Relaxed crystal structures

CeIn4Al3(BO3)8 (R-3), relaxed in HSE06:
{"group": "R-3", "cell": {"a": 9.404, "c": 15.387}, "sites": [["In", "3a", 0, 0, 0], ["In", "9e", 0.5, 0, 0], ["Ce", "3b", 0, 0, 0.5], ["Al", "9d", 0.5, 0, 0.5], ["B", "6c", 0, 0, 0.2377], ["B", "18f", 0.5052, 0.4913, 0.2487], ["O", "18f", 0.86, 0.0134, 0.2395], ["O", "18f", 0.3621, 0.011, 0.2371], ["O", "18f", 0.849, 0.5102, 0.245], ["O", "18f", 0.3687, 0.5025, 0.266]]}

MgIn2Ti(BO3)4 (R-3), relaxed in HSE06:
{"group": "R-3", "cell": {"a": 4.753, "c": 30.143}, "sites": [["Ti", "3a", 0, 0, 0], ["Mg", "3b", 0, 0, 0.5], ["In", "6c", 0, 0, 0.245], ["B", "6c", 0, 0, 0.1245], ["B", "6c", 0, 0, 0.3711], ["O", "18f", 0.2767, -0.0208, 0.124], ["O", "18f", -0.2761, 0.0265, 0.3709]]}

AcInO3 (Pnma), relaxed in HSE06:
{"group": "Pnma", "cell": {"a": 6, "b": 8.338, "c": 5.85}, "sites": [["Ac", "4c", 0.0474, 0.25, 0.4879], ["In", "4a", 0, 0, 0], ["O", "4c", 0.4657, 0.25, 0.596], ["O", "8d", 0.205, 0.5517, 0.7039]]}

CeSc6In9(BO3)16 (R-3), relaxed in HSE06:
{"group": "R-3", "cell": {"a": 9.636, "c": 31.271}, "sites": [["Ce", "3a", 0, 0, 0], ["In", "3b", 0, 0, 0.5], ["In", "9e", 0.5, 0, 0], ["In", "9d", 0.5, 0, 0.5], ["In", "6c", 0, 0, 0.2494], ["Sc", "18f", 0.4991, -0.0034, 0.2486], ["B", "6c", 0, 0, 0.1259], ["B", "6c", 0, 0, 0.6245], ["B", "18f", 0.4994, -0.001, 0.1253], ["B", "18f", 0.9958, 0.4958, 0.6228], ["O", "18f", 0.1396, 0.9934, 0.1259], ["O", "18f", 0.6406, 0.997, 0.1251], ["O", "18f", 0.1425, 0.4981, 0.1253], ["O", "18f", 0.6426, 0.5011, 0.1248], ["O", "18f", 0.1418, 0.9977, 0.624], ["O", "18f", 0.6374, -0.0064, 0.625], ["O", "18f", 0.1327, 0.4877, 0.619], ["O", "18f", 0.6437, 0.495, 0.6257]]}
